Computed properties of ScCdInC2 (P-4m2)

This crystal was modelled from ScZnInC2 (P-4m2; itself a randomly generated crystal) by replacing Zn by Cd.

How was it computed?
GPAW relaxed the cell in PBE, with GPAW's PBE PAW data sets, plane waves to 550 eV, Gaussian smearing of 0.02 eV. A copy was also relaxed with the machine-learned potential PET-OMAD-S.

Computing times, on virtual CPUs of a shared server
Method | k-points | One run
PBE (GPAW) | 7×7×5 | 36 s on 2 CPUs
TPSS (VASP) | 7×7×5 | not given
PET-OMAD-S | n/a | under 1 s on 1 CPU
One run is the wall time to compute the 5-atom cell from scratch, at fixed geometry with those k-points, plus any analysis of its bands, orbitals and charges, which differs between methods.

A machine-learned potential finds that this structure, once disturbed, distorts and gains at least 256 meV per atom. The formation energy's elemental references include diamond-cubic C.

Where are the atoms?
The crystal is tetragonal (P-4m2). Its primitive cell in POSCAR format:
ScCdInC2
1.0
3.9732 0 0
0 3.9732 0
0 0 5.5618
C Sc Cd In
2 1 1 1
Direct
0 0.5 0.2822
0.5 0 0.7178
0.5 0.5 0.5
0 0 0.5
0 0 0

What is known of its stability?
At 0 K, PBE finds it unstable, with imaginary vibration at the zone centre (down to 49i cm⁻¹). In PBE it is unstable against its elements.

What does the calculation predict?
Method | Formation energy (eV/atom) | Volume per atom (Å³) | Highest TO phonon at Γ (cm⁻¹)
PBE | 0.750 | 17.56 | 440
PET-OMAD-S | 0.777 | 16.92 | 476

It has no band gap in PBE.